Relaxed structures from a DFT study of an adlayer of atomic P on Mo(110)

They can include metastable forms and reference structures, such as a clean host or a free molecule. Learned potentials proposed many of the starting structures, and made any amorphous part.

A slab (Mo64P), relaxed in rev-vdW-DF2 with the first 32 atoms held:
65
Lattice="10.9074 0 0 -3.6358 10.2836 0 0 0 22.5" pbc="T T F"
Mo 0 0 6
Mo 2.727 0 6
Mo 5.454 0 6
Mo 8.181 0 6
Mo -0.909 2.571 6
Mo 1.818 2.571 6
Mo 4.545 2.571 6
Mo 7.272 2.571 6
Mo -1.818 5.142 6
Mo 0.909 5.142 6
Mo 3.636 5.142 6
Mo 6.363 5.142 6
Mo -2.727 7.713 6
Mo 0 7.713 6
Mo 2.727 7.713 6
Mo 5.454 7.713 6
Mo 0.909 1.285 8.226
Mo 3.636 1.285 8.226
Mo 6.363 1.285 8.226
Mo 9.089 1.285 8.226
Mo 0 3.856 8.226
Mo 2.727 3.856 8.226
Mo 5.454 3.856 8.226
Mo 8.181 3.856 8.226
Mo -0.909 6.427 8.226
Mo 1.818 6.427 8.226
Mo 4.545 6.427 8.226
Mo 7.272 6.427 8.226
Mo -1.818 8.998 8.226
Mo 0.909 8.998 8.226
Mo 3.636 8.998 8.226
Mo 6.363 8.998 8.226
Mo 4.525 2.544 10.429
Mo -2.708 7.74 10.429
Mo 2.727 0 10.464
Mo 8.18 0 10.458
Mo 10.902 0.01 10.465
Mo 1.807 2.573 10.465
Mo 7.262 2.574 10.476
Mo 9.982 2.582 10.47
Mo 0.909 5.142 10.458
Mo 3.641 5.134 10.476
Mo 6.362 5.142 10.46
Mo 9.084 5.15 10.476
Mo 0.011 7.711 10.465
Mo 2.743 7.702 10.47
Mo 5.463 7.71 10.476
Mo 1.823 10.274 10.465
Mo 0.907 1.287 12.599
Mo 3.631 1.28 12.589
Mo 6.369 1.257 12.597
Mo 9.069 1.305 12.603
Mo 5.392 3.769 12.618
Mo -0.025 3.869 12.603
Mo 2.698 3.853 12.597
Mo -0.88 6.431 12.597
Mo 1.842 6.415 12.603
Mo 7.334 6.515 12.618
Mo -1.814 9.005 12.589
Mo 0.91 8.998 12.599
Mo 3.656 8.979 12.603
Mo 6.356 9.027 12.597
Mo 8.159 3.872 12.675
Mo 4.565 6.413 12.675
P 6.36 5.144 14.305

A slab (Mo64P3), relaxed in rev-vdW-DF2 with the first 32 atoms held:
67
Lattice="10.9074 0 0 -3.6358 10.2836 0 0 0 22.5" pbc="T T F"
Mo 0 0 6
Mo 2.727 0 6
Mo 5.454 0 6
Mo 8.181 0 6
Mo -0.909 2.571 6
Mo 1.818 2.571 6
Mo 4.545 2.571 6
Mo 7.272 2.571 6
Mo -1.818 5.142 6
Mo 0.909 5.142 6
Mo 3.636 5.142 6
Mo 6.363 5.142 6
Mo -2.727 7.713 6
Mo 0 7.713 6
Mo 2.727 7.713 6
Mo 5.454 7.713 6
Mo 0.909 1.285 8.226
Mo 3.636 1.285 8.226
Mo 6.363 1.285 8.226
Mo 9.089 1.285 8.226
Mo 0 3.856 8.226
Mo 2.727 3.856 8.226
Mo 5.454 3.856 8.226
Mo 8.181 3.856 8.226
Mo -0.909 6.427 8.226
Mo 1.818 6.427 8.226
Mo 4.545 6.427 8.226
Mo 7.272 6.427 8.226
Mo -1.818 8.998 8.226
Mo 0.909 8.998 8.226
Mo 3.636 8.998 8.226
Mo 6.363 8.998 8.226
Mo 8.197 0.023 10.423
Mo 4.545 2.571 10.397
Mo 0.893 5.119 10.423
Mo -2.727 7.713 10.397
Mo 0.01 -0.001 10.478
Mo -0.909 2.571 10.482
Mo 1.822 2.562 10.478
Mo 7.268 2.579 10.478
Mo 3.63 5.144 10.487
Mo 6.352 5.15 10.471
Mo 9.08 5.143 10.478
Mo 0.004 7.708 10.487
Mo 2.727 7.713 10.476
Mo 5.45 7.717 10.487
Mo -0.898 10.276 10.471
Mo 1.823 10.282 10.487
Mo 3.702 1.335 12.612
Mo 6.384 1.29 12.592
Mo 9.098 1.297 12.592
Mo -0.008 3.845 12.592
Mo 5.388 3.806 12.612
Mo 2.706 3.852 12.592
Mo -0.906 6.406 12.592
Mo 1.776 6.368 12.612
Mo 7.297 6.506 12.612
Mo -1.843 8.919 12.612
Mo 6.36 9.019 12.592
Mo 3.678 9.057 12.612
Mo 0.933 1.269 12.678
Mo 8.157 3.873 12.678
Mo 4.539 6.432 12.769
Mo 0.915 8.995 12.769
P 2.715 0.009 14.329
P 6.377 5.132 14.329
P 2.728 7.712 14.341

A slab (Mo64P3), relaxed in rev-vdW-DF2 with the first 32 atoms held:
67
Lattice="10.9074 0 0 -3.6358 10.2836 0 0 0 22.5" pbc="T T F"
Mo 0 0 6
Mo 2.727 0 6
Mo 5.454 0 6
Mo 8.181 0 6
Mo -0.909 2.571 6
Mo 1.818 2.571 6
Mo 4.545 2.571 6
Mo 7.272 2.571 6
Mo -1.818 5.142 6
Mo 0.909 5.142 6
Mo 3.636 5.142 6
Mo 6.363 5.142 6
Mo -2.727 7.713 6
Mo 0 7.713 6
Mo 2.727 7.713 6
Mo 5.454 7.713 6
Mo 0.909 1.285 8.226
Mo 3.636 1.285 8.226
Mo 6.363 1.285 8.226
Mo 9.089 1.285 8.226
Mo 0 3.856 8.226
Mo 2.727 3.856 8.226
Mo 5.454 3.856 8.226
Mo 8.181 3.856 8.226
Mo -0.909 6.427 8.226
Mo 1.818 6.427 8.226
Mo 4.545 6.427 8.226
Mo 7.272 6.427 8.226
Mo -1.818 8.998 8.226
Mo 0.909 8.998 8.226
Mo 3.636 8.998 8.226
Mo 6.363 8.998 8.226
Mo 1.804 2.55 10.443
Mo 7.258 2.58 10.406
Mo 3.636 5.142 10.449
Mo 0.013 7.704 10.405
Mo 5.469 7.733 10.444
Mo 0 0 10.46
Mo 5.454 0 10.459
Mo 8.174 0.009 10.481
Mo 4.535 2.57 10.492
Mo 9.988 2.574 10.481
Mo -1.818 5.142 10.46
Mo 0.911 5.132 10.491
Mo 6.36 5.151 10.492
Mo -2.716 7.71 10.481
Mo 2.736 7.714 10.491
Mo -0.903 10.275 10.48
Mo 0.912 1.291 12.588
Mo 9.11 1.271 12.601
Mo 6.397 1.359 12.618
Mo 2.68 3.791 12.632
Mo 8.122 3.799 12.618
Mo 5.429 3.874 12.647
Mo 1.842 6.41 12.645
Mo -0.85 6.484 12.617
Mo 4.59 6.492 12.632
Mo 0.875 8.924 12.617
Mo -1.837 9.012 12.601
Mo 6.359 8.993 12.588
Mo 3.64 1.259 12.668
Mo -0.027 3.851 12.666
Mo 7.297 6.432 12.668
Mo 3.631 9.024 12.667
P -1.815 5.141 14.327
P 3.633 5.143 14.339
P 1.819 10.282 14.327

A slab (Mo64P3), relaxed in rev-vdW-DF2 with the first 32 atoms held:
67
Lattice="10.9074 0 0 -3.6358 10.2836 0 0 0 22.5" pbc="T T F"
Mo 0 0 6
Mo 2.727 0 6
Mo 5.454 0 6
Mo 8.181 0 6
Mo -0.909 2.571 6
Mo 1.818 2.571 6
Mo 4.545 2.571 6
Mo 7.272 2.571 6
Mo -1.818 5.142 6
Mo 0.909 5.142 6
Mo 3.636 5.142 6
Mo 6.363 5.142 6
Mo -2.727 7.713 6
Mo 0 7.713 6
Mo 2.727 7.713 6
Mo 5.454 7.713 6
Mo 0.909 1.285 8.226
Mo 3.636 1.285 8.226
Mo 6.363 1.285 8.226
Mo 9.089 1.285 8.226
Mo 0 3.856 8.226
Mo 2.727 3.856 8.226
Mo 5.454 3.856 8.226
Mo 8.181 3.856 8.226
Mo -0.909 6.427 8.226
Mo 1.818 6.427 8.226
Mo 4.545 6.427 8.226
Mo 7.272 6.427 8.226
Mo -1.818 8.998 8.226
Mo 0.909 8.998 8.226
Mo 3.636 8.998 8.226
Mo 6.363 8.998 8.226
Mo 8.198 0.018 10.43
Mo 4.556 2.593 10.43
Mo 7.257 2.551 10.433
Mo 0.885 5.126 10.438
Mo 8.173 7.685 10.438
Mo 2.734 0 10.471
Mo 5.456 0.004 10.489
Mo -0.903 2.565 10.489
Mo 1.815 2.571 10.487
Mo 6.355 5.145 10.489
Mo 9.085 5.135 10.463
Mo 3.624 5.15 10.472
Mo 0.015 7.734 10.451
Mo 2.724 7.72 10.471
Mo 5.455 7.71 10.488
Mo -3.624 10.276 10.472
Mo 3.699 1.346 12.619
Mo 6.373 1.299 12.587
Mo 9.118 1.262 12.588
Mo 8.122 3.774 12.617
Mo 2.708 3.868 12.598
Mo 5.422 3.875 12.589
Mo 1.781 6.376 12.616
Mo -0.878 6.47 12.609
Mo -1.854 8.946 12.616
Mo 6.379 8.985 12.598
Mo 3.672 9.079 12.619
Mo 0.916 1.292 12.688
Mo 0.006 3.85 12.673
Mo 4.549 6.436 12.688
Mo 7.262 6.431 12.674
Mo 0.906 8.994 12.748
P 2.727 0.014 14.335
P 9.075 5.122 14.317
P 2.742 7.716 14.335

A slab (Mo64P3), relaxed in rev-vdW-DF2 with the first 32 atoms held:
67
Lattice="10.9074 0 0 -3.6358 10.2836 0 0 0 22.5" pbc="T T F"
Mo 0 0 6
Mo 2.727 0 6
Mo 5.454 0 6
Mo 8.181 0 6
Mo -0.909 2.571 6
Mo 1.818 2.571 6
Mo 4.545 2.571 6
Mo 7.272 2.571 6
Mo -1.818 5.142 6
Mo 0.909 5.142 6
Mo 3.636 5.142 6
Mo 6.363 5.142 6
Mo -2.727 7.713 6
Mo 0 7.713 6
Mo 2.727 7.713 6
Mo 5.454 7.713 6
Mo 0.909 1.285 8.226
Mo 3.636 1.285 8.226
Mo 6.363 1.285 8.226
Mo 9.089 1.285 8.226
Mo 0 3.856 8.226
Mo 2.727 3.856 8.226
Mo 5.454 3.856 8.226
Mo 8.181 3.856 8.226
Mo -0.909 6.427 8.226
Mo 1.818 6.427 8.226
Mo 4.545 6.427 8.226
Mo 7.272 6.427 8.226
Mo -1.818 8.998 8.226
Mo 0.909 8.998 8.226
Mo 3.636 8.998 8.226
Mo 6.363 8.998 8.226
Mo 0.022 0.013 10.44
Mo 9.067 5.129 10.44
Mo 6.362 5.171 10.441
Mo -0.908 10.255 10.441
Mo 5.474 0.019 10.451
Mo 8.184 0.007 10.486
Mo -0.909 2.571 10.464
Mo 1.825 2.562 10.476
Mo 4.545 2.571 10.464
Mo 7.265 2.58 10.476
Mo 0.905 5.135 10.486
Mo 3.615 5.123 10.451
Mo -2.727 7.713 10.495
Mo 0.003 7.705 10.456
Mo 2.727 7.713 10.484
Mo 5.451 7.721 10.456
Mo 3.579 1.228 12.62
Mo 0.91 1.27 12.591
Mo 9.072 1.312 12.602
Mo 0.018 3.83 12.602
Mo 5.511 3.915 12.62
Mo 8.18 3.871 12.591
Mo -0.97 6.36 12.628
Mo 4.475 6.395 12.616
Mo 0.978 9.031 12.616
Mo 6.424 9.065 12.628
Mo 6.365 1.277 12.665
Mo 2.724 3.865 12.665
Mo 1.799 6.405 12.671
Mo 7.242 6.429 12.652
Mo -1.789 8.997 12.652
Mo 3.654 9.021 12.671
P 4.545 2.571 14.32
P -0.007 7.708 14.33
P 5.462 7.717 14.329

A slab (Mo64P6), relaxed in rev-vdW-DF2 with the first 32 atoms held:
70
Lattice="10.9074 0 0 -3.6358 10.2836 0 0 0 22.5" pbc="T T F"
Mo 0 0 6
Mo 2.727 0 6
Mo 5.454 0 6
Mo 8.181 0 6
Mo -0.909 2.571 6
Mo 1.818 2.571 6
Mo 4.545 2.571 6
Mo 7.272 2.571 6
Mo -1.818 5.142 6
Mo 0.909 5.142 6
Mo 3.636 5.142 6
Mo 6.363 5.142 6
Mo -2.727 7.713 6
Mo 0 7.713 6
Mo 2.727 7.713 6
Mo 5.454 7.713 6
Mo 0.909 1.285 8.226
Mo 3.636 1.285 8.226
Mo 6.363 1.285 8.226
Mo 9.089 1.285 8.226
Mo 0 3.856 8.226
Mo 2.727 3.856 8.226
Mo 5.454 3.856 8.226
Mo 8.181 3.856 8.226
Mo -0.909 6.427 8.226
Mo 1.818 6.427 8.226
Mo 4.545 6.427 8.226
Mo 7.272 6.427 8.226
Mo -1.818 8.998 8.226
Mo 0.909 8.998 8.226
Mo 3.636 8.998 8.226
Mo 6.363 8.998 8.226
Mo 0 0.02 10.442
Mo 4.553 2.583 10.429
Mo 0.909 5.135 10.425
Mo 6.372 5.155 10.442
Mo 0.019 7.719 10.442
Mo 8.167 7.693 10.429
Mo -0.913 10.278 10.438
Mo 4.538 10.282 10.425
Mo 5.453 0.008 10.512
Mo -0.903 2.574 10.493
Mo 1.825 2.572 10.512
Mo 7.271 2.555 10.456
Mo -1.809 5.126 10.489
Mo 3.621 5.136 10.456
Mo 2.728 7.72 10.493
Mo 5.436 7.716 10.489
Mo 9.046 1.256 12.632
Mo 5.498 3.918 12.581
Mo 1.805 6.377 12.633
Mo -0.87 6.452 12.62
Mo -1.858 8.941 12.566
Mo 6.373 9.043 12.62
Mo 0.934 1.231 12.724
Mo 3.638 1.289 12.669
Mo 6.377 1.294 12.654
Mo 8.175 3.817 12.711
Mo 0.074 3.887 12.69
Mo 2.73 3.873 12.655
Mo 4.51 6.407 12.71
Mo 7.262 6.415 12.666
Mo 0.849 9.004 12.724
Mo 3.641 9.077 12.691
P -0.669 2.345 14.387
P 4.618 2.675 14.368
P 8.825 5.425 14.394
P 5.804 7.559 14.394
P 2.431 7.866 14.388
P -0.984 10.18 14.379

A slab (Mo64P6), relaxed in rev-vdW-DF2 with the first 32 atoms held:
70
Lattice="10.9074 0 0 -3.6358 10.2836 0 0 0 22.5" pbc="T T F"
Mo 0 0 6
Mo 2.727 0 6
Mo 5.454 0 6
Mo 8.181 0 6
Mo -0.909 2.571 6
Mo 1.818 2.571 6
Mo 4.545 2.571 6
Mo 7.272 2.571 6
Mo -1.818 5.142 6
Mo 0.909 5.142 6
Mo 3.636 5.142 6
Mo 6.363 5.142 6
Mo -2.727 7.713 6
Mo 0 7.713 6
Mo 2.727 7.713 6
Mo 5.454 7.713 6
Mo 0.909 1.285 8.226
Mo 3.636 1.285 8.226
Mo 6.363 1.285 8.226
Mo 9.089 1.285 8.226
Mo 0 3.856 8.226
Mo 2.727 3.856 8.226
Mo 5.454 3.856 8.226
Mo 8.181 3.856 8.226
Mo -0.909 6.427 8.226
Mo 1.818 6.427 8.226
Mo 4.545 6.427 8.226
Mo 7.272 6.427 8.226
Mo -1.818 8.998 8.226
Mo 0.909 8.998 8.226
Mo 3.636 8.998 8.226
Mo 6.363 8.998 8.226
Mo 8.179 0.028 10.435
Mo -0.909 2.571 10.401
Mo 4.545 2.571 10.429
Mo 0.91 5.114 10.434
Mo 6.362 5.17 10.435
Mo -2.727 7.713 10.401
Mo 2.727 7.713 10.429
Mo -0.908 10.256 10.435
Mo 0 0 10.473
Mo 5.454 0 10.506
Mo 1.829 2.55 10.491
Mo 7.261 2.592 10.491
Mo -1.818 5.142 10.473
Mo 3.636 5.142 10.506
Mo 0.011 7.692 10.491
Mo 5.443 7.734 10.491
Mo 3.649 1.263 12.642
Mo 9.108 1.363 12.584
Mo -0.019 3.779 12.584
Mo 5.441 3.879 12.642
Mo 1.831 6.405 12.642
Mo 7.29 6.504 12.584
Mo -1.837 8.921 12.584
Mo 3.623 9.021 12.642
Mo 0.922 1.25 12.659
Mo 6.353 1.322 12.74
Mo 2.737 3.82 12.741
Mo 8.167 3.892 12.659
Mo -0.895 6.392 12.659
Mo 4.535 6.465 12.741
Mo 0.919 8.961 12.74
Mo 6.349 9.033 12.659
P 8.279 0.087 14.38
P 4.545 2.571 14.447
P 0.811 5.055 14.38
P 6.461 5.229 14.38
P 2.727 7.713 14.447
P -1.007 10.197 14.38

A slab (Mo64P6), relaxed in rev-vdW-DF2 with the first 32 atoms held:
70
Lattice="10.9074 0 0 -3.6358 10.2836 0 0 0 22.5" pbc="T T F"
Mo 0 0 6
Mo 2.727 0 6
Mo 5.454 0 6
Mo 8.181 0 6
Mo -0.909 2.571 6
Mo 1.818 2.571 6
Mo 4.545 2.571 6
Mo 7.272 2.571 6
Mo -1.818 5.142 6
Mo 0.909 5.142 6
Mo 3.636 5.142 6
Mo 6.363 5.142 6
Mo -2.727 7.713 6
Mo 0 7.713 6
Mo 2.727 7.713 6
Mo 5.454 7.713 6
Mo 0.909 1.285 8.226
Mo 3.636 1.285 8.226
Mo 6.363 1.285 8.226
Mo 9.089 1.285 8.226
Mo 0 3.856 8.226
Mo 2.727 3.856 8.226
Mo 5.454 3.856 8.226
Mo 8.181 3.856 8.226
Mo -0.909 6.427 8.226
Mo 1.818 6.427 8.226
Mo 4.545 6.427 8.226
Mo 7.272 6.427 8.226
Mo -1.818 8.998 8.226
Mo 0.909 8.998 8.226
Mo 3.636 8.998 8.226
Mo 6.363 8.998 8.226
Mo 4.548 2.577 10.416
Mo 9.995 2.575 10.414
Mo 6.378 5.164 10.417
Mo -2.723 7.707 10.396
Mo 2.72 7.718 10.429
Mo -0.908 10.253 10.432
Mo 5.464 0.019 10.465
Mo 8.165 0.013 10.463
Mo 10.892 0.011 10.479
Mo 1.818 2.563 10.499
Mo 7.269 2.583 10.502
Mo -1.808 5.128 10.471
Mo 0.918 5.138 10.489
Mo 3.644 5.144 10.5
Mo 0.01 7.702 10.503
Mo 5.446 7.725 10.477
Mo 3.626 1.25 12.631
Mo 0.88 1.264 12.644
Mo 9.097 1.361 12.624
Mo -0.026 3.791 12.643
Mo 5.452 3.852 12.628
Mo 8.189 3.888 12.647
Mo 7.302 6.487 12.574
Mo -1.913 8.972 12.575
Mo 3.581 8.957 12.63
Mo 6.33 1.3 12.74
Mo 2.765 3.808 12.748
Mo -0.892 6.406 12.717
Mo 1.916 6.434 12.66
Mo 4.562 6.433 12.657
Mo 0.92 8.998 12.696
Mo 6.334 9.009 12.653
P 8.18 0.006 14.347
P 4.537 2.561 14.435
P 1.03 5.015 14.381
P 6.449 5.222 14.362
P -0.407 8.043 14.516
P -1.049 10.246 14.473

A slab (Mo64P9), relaxed in rev-vdW-DF2 with the first 32 atoms held:
73
Lattice="10.9074 0 0 -3.6358 10.2836 0 0 0 22.5" pbc="T T F"
Mo 0 0 6
Mo 2.727 0 6
Mo 5.454 0 6
Mo 8.181 0 6
Mo -0.909 2.571 6
Mo 1.818 2.571 6
Mo 4.545 2.571 6
Mo 7.272 2.571 6
Mo -1.818 5.142 6
Mo 0.909 5.142 6
Mo 3.636 5.142 6
Mo 6.363 5.142 6
Mo -2.727 7.713 6
Mo 0 7.713 6
Mo 2.727 7.713 6
Mo 5.454 7.713 6
Mo 0.909 1.285 8.226
Mo 3.636 1.285 8.226
Mo 6.363 1.285 8.226
Mo 9.089 1.285 8.226
Mo 0 3.856 8.226
Mo 2.727 3.856 8.226
Mo 5.454 3.856 8.226
Mo 8.181 3.856 8.226
Mo -0.909 6.427 8.226
Mo 1.818 6.427 8.226
Mo 4.545 6.427 8.226
Mo 7.272 6.427 8.226
Mo -1.818 8.998 8.226
Mo 0.909 8.998 8.226
Mo 3.636 8.998 8.226
Mo 6.363 8.998 8.226
Mo 10.9 0.008 10.409
Mo 1.818 2.571 10.41
Mo 7.272 2.571 10.419
Mo 3.643 5.134 10.409
Mo 0 7.713 10.403
Mo 5.454 7.713 10.423
Mo 2.708 0.014 10.465
Mo 8.177 0.018 10.469
Mo -0.915 2.586 10.495
Mo 4.551 2.556 10.495
Mo 0.928 5.128 10.465
Mo 6.367 5.124 10.469
Mo -1.816 5.162 10.452
Mo 2.736 7.709 10.5
Mo 8.172 7.716 10.5
Mo 1.816 10.263 10.452
Mo 0.881 1.302 12.595
Mo 2.755 3.84 12.594
Mo -0.808 6.416 12.571
Mo 4.599 6.393 12.602
Mo 0.808 9.009 12.571
Mo 6.308 9.033 12.602
Mo 3.581 1.264 12.721
Mo 6.35 1.268 12.651
Mo 9.07 1.294 12.722
Mo 5.473 3.848 12.722
Mo 0.055 3.878 12.721
Mo 8.193 3.874 12.651
Mo 1.873 6.426 12.729
Mo -1.873 8.999 12.728
Mo 7.27 6.446 12.777
Mo 3.638 8.98 12.777
P 10.807 0.072 14.432
P 1.818 2.571 14.428
P 7.271 2.571 14.447
P 3.736 5.07 14.432
P 5.454 7.713 14.448
P 5.274 0.014 14.51
P -1.638 5.128 14.51
P -2.114 7.325 14.554
P 2.114 8.1 14.554

A slab (Mo64P9), relaxed in rev-vdW-DF2 with the first 32 atoms held:
73
Lattice="10.9074 0 0 -3.6358 10.2836 0 0 0 22.5" pbc="T T F"
Mo 0 0 6
Mo 2.727 0 6
Mo 5.454 0 6
Mo 8.181 0 6
Mo -0.909 2.571 6
Mo 1.818 2.571 6
Mo 4.545 2.571 6
Mo 7.272 2.571 6
Mo -1.818 5.142 6
Mo 0.909 5.142 6
Mo 3.636 5.142 6
Mo 6.363 5.142 6
Mo -2.727 7.713 6
Mo 0 7.713 6
Mo 2.727 7.713 6
Mo 5.454 7.713 6
Mo 0.909 1.285 8.226
Mo 3.636 1.285 8.226
Mo 6.363 1.285 8.226
Mo 9.089 1.285 8.226
Mo 0 3.856 8.226
Mo 2.727 3.856 8.226
Mo 5.454 3.856 8.226
Mo 8.181 3.856 8.226
Mo -0.909 6.427 8.226
Mo 1.818 6.427 8.226
Mo 4.545 6.427 8.226
Mo 7.272 6.427 8.226
Mo -1.818 8.998 8.226
Mo 0.909 8.998 8.226
Mo 3.636 8.998 8.226
Mo 6.363 8.998 8.226
Mo 8.174 0.023 10.447
Mo 1.814 2.574 10.434
Mo 7.274 2.571 10.416
Mo -1.796 5.157 10.449
Mo 3.652 5.157 10.439
Mo 0.001 7.708 10.401
Mo 5.454 7.719 10.417
Mo 1.805 10.265 10.44
Mo 7.25 10.28 10.444
Mo 2.713 0.01 10.46
Mo -0.904 2.574 10.527
Mo 4.538 2.569 10.502
Mo 0.935 5.127 10.46
Mo 6.357 5.135 10.454
Mo 2.73 7.716 10.489
Mo 8.179 7.712 10.486
Mo 0.95 1.239 12.635
Mo 6.347 1.283 12.639
Mo 8.134 3.903 12.623
Mo -0.817 6.407 12.586
Mo 4.623 6.454 12.612
Mo 0.831 8.99 12.57
Mo 6.265 9.008 12.596
Mo 3.591 1.236 12.721
Mo 2.73 3.842 12.659
Mo 5.472 3.851 12.713
Mo 1.831 6.415 12.707
Mo 7.259 6.429 12.708
Mo -1.814 8.986 12.692
Mo 3.645 9.024 12.696
Mo 9.061 1.343 12.783
Mo 0.021 3.859 12.776
P 7.21 2.613 14.448
P 3.878 5.101 14.408
P 2.014 2.483 14.536
P -1.745 5.163 14.507
P -2.268 7.377 14.519
P 2.304 8.061 14.509
P 7.064 10.234 14.5
P 1.679 10.276 14.488
P -0.302 2.206 14.716

A slab (Mo64P9), relaxed in rev-vdW-DF2 with the first 32 atoms held:
73
Lattice="10.9074 0 0 -3.6358 10.2836 0 0 0 22.5" pbc="T T F"
Mo 0 0 6
Mo 2.727 0 6
Mo 5.454 0 6
Mo 8.181 0 6
Mo -0.909 2.571 6
Mo 1.818 2.571 6
Mo 4.545 2.571 6
Mo 7.272 2.571 6
Mo -1.818 5.142 6
Mo 0.909 5.142 6
Mo 3.636 5.142 6
Mo 6.363 5.142 6
Mo -2.727 7.713 6
Mo 0 7.713 6
Mo 2.727 7.713 6
Mo 5.454 7.713 6
Mo 0.909 1.285 8.226
Mo 3.636 1.285 8.226
Mo 6.363 1.285 8.226
Mo 9.089 1.285 8.226
Mo 0 3.856 8.226
Mo 2.727 3.856 8.226
Mo 5.454 3.856 8.226
Mo 8.181 3.856 8.226
Mo -0.909 6.427 8.226
Mo 1.818 6.427 8.226
Mo 4.545 6.427 8.226
Mo 7.272 6.427 8.226
Mo -1.818 8.998 8.226
Mo 0.909 8.998 8.226
Mo 3.636 8.998 8.226
Mo 6.363 8.998 8.226
Mo 0.003 0 10.404
Mo 5.451 0.001 10.42
Mo 1.823 2.567 10.42
Mo 7.269 2.573 10.419
Mo 3.641 5.139 10.42
Mo 9.087 5.141 10.412
Mo 0 7.716 10.412
Mo 5.455 7.71 10.404
Mo -0.907 2.569 10.489
Mo 4.543 2.572 10.513
Mo 0.898 5.149 10.484
Mo 6.367 5.143 10.486
Mo -2.727 7.713 10.487
Mo 2.729 7.712 10.489
Mo -0.909 10.279 10.486
Mo 4.553 10.278 10.484
Mo 6.415 1.249 12.604
Mo 0.921 1.285 12.614
Mo 2.655 3.907 12.61
Mo 8.181 3.853 12.607
Mo -0.93 6.442 12.597
Mo 4.549 6.416 12.614
Mo 0.912 8.999 12.608
Mo 6.37 8.993 12.596
Mo 9.107 1.279 12.73
Mo -0.012 3.889 12.724
Mo 1.783 6.428 12.724
Mo 7.263 6.418 12.719
Mo -1.812 9.009 12.72
Mo 3.648 8.984 12.73
Mo 3.675 1.292 12.775
Mo 5.461 3.817 12.775
P 7.299 2.547 14.441
P 9.084 5.147 14.432
P -0.01 7.719 14.432
P 5.497 7.706 14.43
P -3.615 10.245 14.43
P 1.851 10.266 14.441
P 1.621 2.63 14.506
P 3.514 5.308 14.506
P 3.895 3.03 14.702

A slab (Mo64P9), relaxed in rev-vdW-DF2 with the first 32 atoms held:
73
Lattice="10.9074 0 0 -3.6358 10.2836 0 0 0 22.5" pbc="T T F"
Mo 0 0 6
Mo 2.727 0 6
Mo 5.454 0 6
Mo 8.181 0 6
Mo -0.909 2.571 6
Mo 1.818 2.571 6
Mo 4.545 2.571 6
Mo 7.272 2.571 6
Mo -1.818 5.142 6
Mo 0.909 5.142 6
Mo 3.636 5.142 6
Mo 6.363 5.142 6
Mo -2.727 7.713 6
Mo 0 7.713 6
Mo 2.727 7.713 6
Mo 5.454 7.713 6
Mo 0.909 1.285 8.226
Mo 3.636 1.285 8.226
Mo 6.363 1.285 8.226
Mo 9.089 1.285 8.226
Mo 0 3.856 8.226
Mo 2.727 3.856 8.226
Mo 5.454 3.856 8.226
Mo 8.181 3.856 8.226
Mo -0.909 6.427 8.226
Mo 1.818 6.427 8.226
Mo 4.545 6.427 8.226
Mo 7.272 6.427 8.226
Mo -1.818 8.998 8.226
Mo 0.909 8.998 8.226
Mo 3.636 8.998 8.226
Mo 6.363 8.998 8.226
Mo 1.818 2.577 10.396
Mo 7.271 2.568 10.409
Mo 3.63 5.148 10.405
Mo 0.003 7.713 10.424
Mo 5.457 7.718 10.423
Mo -3.626 10.277 10.405
Mo 2.741 0.002 10.497
Mo 5.463 0.023 10.45
Mo -0.889 2.573 10.455
Mo 4.536 2.585 10.477
Mo 9.066 5.135 10.454
Mo 0.896 5.15 10.494
Mo 6.353 5.151 10.515
Mo -2.71 7.713 10.472
Mo 2.705 7.729 10.486
Mo 4.555 10.278 10.493
Mo 0.92 1.263 12.594
Mo 6.354 1.357 12.604
Mo 8.213 3.733 12.591
Mo 2.701 3.874 12.59
Mo -0.922 6.392 12.647
Mo 4.462 6.49 12.601
Mo 6.425 8.927 12.617
Mo 0.9 9 12.65
Mo 3.626 1.318 12.717
Mo 9.089 1.253 12.681
Mo -0.003 3.793 12.718
Mo 5.424 3.905 12.736
Mo 1.789 6.431 12.729
Mo -1.814 8.943 12.72
Mo 7.273 6.406 12.791
Mo 3.621 9.04 12.763
P 5.365 0.183 14.409
P 1.806 2.592 14.421
P 3.571 5.163 14.426
P -1.759 4.976 14.514
P 0.012 7.694 14.451
P 5.371 7.689 14.523
P -3.428 10.217 14.484
P 6.918 4.7 14.572
P 5.132 10.003 14.646
